Relaxed structures from a DFT study of these cases, among others:
- the reaction In* + F* + HCl(g) → InCl* + HF(g) at a top In atom (originally bonded to 6 F) on InF3(01-12)
- the etch reaction InF3(s) + HCl(g) → InF2Cl(g) + HF(g) of bulk InF3 (R-3c)
- the vacancy left by removing a top In atom (originally bonded to 6 F) and 3 F on InF3(01-12)
- the reaction In* + 3 F* + HCl(g) → In vacancy + InF2Cl(g) + HF(g) at a top In atom (originally bonded to 6 F) on InF3(01-12)
- the reaction In* + 3 F* → In vacancy + InF3(g) at a top In atom (originally bonded to 6 F) on InF3(01-12)
- the reaction InCl* + 2 F* → In vacancy + InF2Cl(g) at a top In atom (originally bonded to 6 F) on InF3(01-12)
- the reaction In* + F* + SiCl4(g) → InCl* + SiFCl3(g) at a top In atom (originally bonded to 6 F) on InF3(01-12)
- the reaction In* + 3 F* + SiCl4(g) → In vacancy + InF2Cl(g) + SiFCl3(g) at a top In atom (originally bonded to 6 F) on InF3(01-12)

They can include metastable forms and reference structures, such as a clean host or a free molecule. Learned potentials proposed many of the starting structures, and made any amorphous part.

A slab (69 F and 23 In atoms), relaxed in r2SCAN+rVV10 with the first 24 atoms held:
92
Lattice="11.4597 0 0 5.7299 10.2496 0 0 0 30" pbc="T T F"
F 4.925 1.24 6.003
F 10.655 1.24 6.003
F 7.801 6.435 6
F 13.531 6.436 6
F 10.554 8.828 6.565
F 16.284 8.828 6.565
F 7.689 9.105 6.56
F 13.419 9.105 6.56
F 5.389 3.709 6.727
F 11.118 3.709 6.727
F 2.524 3.971 6.723
F 8.254 3.971 6.723
In 0.406 0.037 7.272
In 6.136 0.037 7.272
F 1.966 1.437 7.312
F 7.696 1.437 7.312
In 3.796 2.465 7.317
In 9.526 2.465 7.317
In 6.662 5.218 7.319
In 12.392 5.218 7.319
F 4.825 6.239 7.313
F 10.555 6.239 7.314
In 9 7.645 7.278
In 14.73 7.645 7.277
F 4.701 0.966 8.47
F 10.449 0.988 8.48
F 7.551 6.741 8.458
F 13.35 6.663 8.493
F 15.397 8.314 9.131
F 9.632 8.423 9.094
F 12.446 9.52 9.096
F 6.774 9.611 9.143
F 3.708 3.281 9.24
F 9.502 3.388 9.164
F 6.644 4.319 9.181
F 12.304 4.357 9.23
F 8.666 0.887 10.466
F 5.821 6.748 10.482
F 8.819 5.933 10.565
F 5.94 1.756 10.667
F 11.706 1.782 10.653
F 11.557 6.746 10.651
F 3.006 0.86 10.751
F 14.433 5.876 10.9
In 9.809 2.521 11.031
In 9.76 7.702 11.03
In 6.972 5.132 11.091
In 15.518 7.625 11.119
In 6.898 10.246 11.136
In 12.642 10.23 11.052
In 4.099 2.56 11.189
In 12.587 5.041 11.202
F 13.636 8.444 11.294
F 7.937 8.516 11.544
F 8.047 3.433 11.553
F 5.148 4.286 11.558
F 10.833 9.381 11.564
F 16.528 9.369 11.58
F 2.253 3.375 11.675
F 10.753 4.25 11.661
F 9.975 1.547 12.853
F 7.38 6.094 12.91
F 4.639 6.835 12.978
F 9.978 7.157 13.016
F 7.126 0.453 13.072
F 4.574 1.706 13.086
F 1.202 0.517 13.155
F 12.49 5.653 13.316
F 6.693 3.693 13.65
F 14.416 8.604 13.664
F 12.06 3.09 13.765
F 3.711 3.978 13.812
F 9.519 4.595 14.327
In 11.176 1.165 14.49
In 10.865 6.286 14.611
In 5.23 2.764 14.765
In 7.58 5.274 14.796
In 4.236 7.503 14.908
F 5.362 9.321 14.902
In 13.286 9.821 14.905
In 13.468 3.933 15.015
F 11.863 8.146 14.965
F 9.176 0.932 15.257
F 14.518 5.84 15.45
F 6.009 6.551 15.417
F 6.171 1.02 15.52
F 9.011 6.623 15.626
F 12.348 2.052 15.931
F 11.94 5.067 15.892
F 3.55 2.843 16.014
F 6.468 3.973 16.057
F 14.395 8.59 16.206

A slab (69 F and 23 In atoms), relaxed in r2SCAN+rVV10 with the first 24 atoms held:
92
Lattice="11.4597 0 0 5.7299 10.2496 0 0 0 30" pbc="T T F"
F 4.925 1.24 6.003
F 10.655 1.24 6.003
F 7.801 6.435 6
F 13.531 6.436 6
F 10.554 8.828 6.565
F 16.284 8.828 6.565
F 7.689 9.105 6.56
F 13.419 9.105 6.56
F 5.389 3.709 6.727
F 11.118 3.709 6.727
F 2.524 3.971 6.723
F 8.254 3.971 6.723
In 0.406 0.037 7.272
In 6.136 0.037 7.272
F 1.966 1.437 7.312
F 7.696 1.437 7.312
In 3.796 2.465 7.317
In 9.526 2.465 7.317
In 6.662 5.218 7.319
In 12.392 5.218 7.319
F 4.825 6.239 7.313
F 10.555 6.239 7.314
In 9 7.645 7.278
In 14.73 7.645 7.277
F 4.716 0.986 8.477
F 10.439 0.981 8.478
F 7.561 6.731 8.462
F 13.349 6.658 8.495
F 15.412 8.311 9.117
F 9.637 8.413 9.095
F 12.444 9.521 9.093
F 6.773 9.616 9.148
F 3.663 3.284 9.246
F 9.533 3.392 9.165
F 6.651 4.303 9.17
F 12.32 4.338 9.228
F 8.663 0.897 10.483
F 5.841 6.746 10.469
F 11.735 1.8 10.631
F 8.845 5.915 10.562
F 11.568 6.733 10.641
F 2.982 0.884 10.736
F 5.931 1.747 10.697
F 14.456 5.865 10.873
In 9.834 2.518 11.033
In 9.764 7.69 11.034
In 6.988 5.125 11.075
In 15.534 7.622 11.104
In 12.643 10.221 11.055
In 4.088 2.565 11.182
In 12.611 5.043 11.178
In 6.89 10.243 11.153
F 13.65 8.439 11.253
F 8.073 3.438 11.538
F 5.17 4.273 11.531
F 7.944 8.508 11.549
F 10.818 9.376 11.545
F 16.495 9.395 11.545
F 10.826 4.209 11.731
F 2.295 3.437 11.839
F 10.022 1.611 12.871
F 7.389 6.024 12.92
F 4.655 6.86 12.952
F 10.064 7.067 12.989
F 7.049 0.371 13.083
F 1.143 0.515 13.147
F 4.45 1.759 13.101
F 12.568 5.571 13.358
F 6.759 3.554 13.691
F 14.201 8.371 13.694
F 3.991 4.235 13.875
F 12.204 2.951 14.134
F 9.504 4.545 14.371
In 11.095 1.076 14.554
In 10.79 6.236 14.683
F 5.337 9.212 14.731
In 5.218 2.709 14.791
In 13.61 4.213 14.845
In 7.532 5.192 14.811
In 4.23 7.497 14.901
In 13.181 9.714 14.923
F 9.01 0.823 15.142
F 11.742 8.092 15.053
F 5.977 6.483 15.401
F 6.05 0.924 15.523
F 14.538 5.921 15.61
F 8.925 6.586 15.627
F 3.396 2.804 15.839
F 11.989 5.109 15.893
F 6.41 3.921 16.09
F 14.392 8.579 16.215
F 11.73 1.482 16.347

A slab (69 F and 23 In atoms), relaxed in r2SCAN+rVV10 with the first 24 atoms held:
92
Lattice="11.4597 0 0 5.7299 10.2496 0 0 0 30" pbc="T T F"
F 4.925 1.24 6.003
F 10.655 1.24 6.003
F 7.801 6.435 6
F 13.531 6.436 6
F 10.554 8.828 6.565
F 16.284 8.828 6.565
F 7.689 9.105 6.56
F 13.419 9.105 6.56
F 5.389 3.709 6.727
F 11.118 3.709 6.727
F 2.524 3.971 6.723
F 8.254 3.971 6.723
In 0.406 0.037 7.272
In 6.136 0.037 7.272
F 1.966 1.437 7.312
F 7.696 1.437 7.312
In 3.796 2.465 7.317
In 9.526 2.465 7.317
In 6.662 5.218 7.319
In 12.392 5.218 7.319
F 4.825 6.239 7.313
F 10.555 6.239 7.314
In 9 7.645 7.278
In 14.73 7.645 7.277
F 4.707 0.965 8.47
F 10.436 0.977 8.478
F 7.552 6.74 8.459
F 13.327 6.678 8.48
F 9.611 8.451 9.085
F 12.499 9.54 9.095
F 6.767 9.581 9.126
F 3.703 3.268 9.247
F 9.51 3.39 9.164
F 6.628 4.341 9.198
F 12.342 4.313 9.204
F 15.379 8.301 9.158
F 11.523 6.718 10.494
F 5.852 6.788 10.548
F 8.73 0.867 10.563
F 11.715 1.76 10.627
F 8.823 5.904 10.566
F 5.954 1.758 10.669
F 3.015 0.875 10.753
F 14.506 5.888 10.759
In 9.841 2.55 11.034
In 9.771 7.684 11.003
In 6.964 5.127 11.123
In 12.657 5.091 11.126
In 6.92 10.233 11.097
In 12.661 10.229 11.055
In 4.105 2.57 11.204
In 15.53 7.633 11.17
F 13.634 8.426 11.397
F 7.954 8.52 11.523
F 10.848 9.375 11.521
F 8.068 3.432 11.56
F 5.115 4.316 11.572
F 16.561 9.373 11.629
F 2.282 3.423 11.748
F 10.88 4.201 11.692
F 10.111 1.748 12.94
F 7.424 6.115 12.904
F 4.561 6.745 13.028
F 9.946 7.224 12.998
F 7.197 0.436 13.065
F 1.198 0.537 13.119
F 4.642 1.783 13.093
F 12.487 5.89 13.063
F 6.64 3.771 13.611
F 14.778 8.805 13.692
F 9.618 4.579 14.184
F 3.577 3.854 14.273
In 11.157 0.922 14.488
In 10.96 6.276 14.479
In 5.35 2.724 14.831
In 7.714 5.247 14.77
F 11.968 8.15 14.829
In 13.35 9.758 14.882
In 4.365 7.461 14.982
F 5.591 9.215 15.11
F 9.254 0.86 15.302
F 12.383 2.33 15.298
F 6.167 6.525 15.394
F 6.306 0.966 15.516
F 9.157 6.575 15.58
F 12.135 5.146 15.665
F 3.426 5.866 15.873
In 2.39 3.937 15.98
F 6.738 3.897 16.039
F 14.44 8.541 16.185
F 4.019 2.551 16.366
F 13.343 3.814 17.837
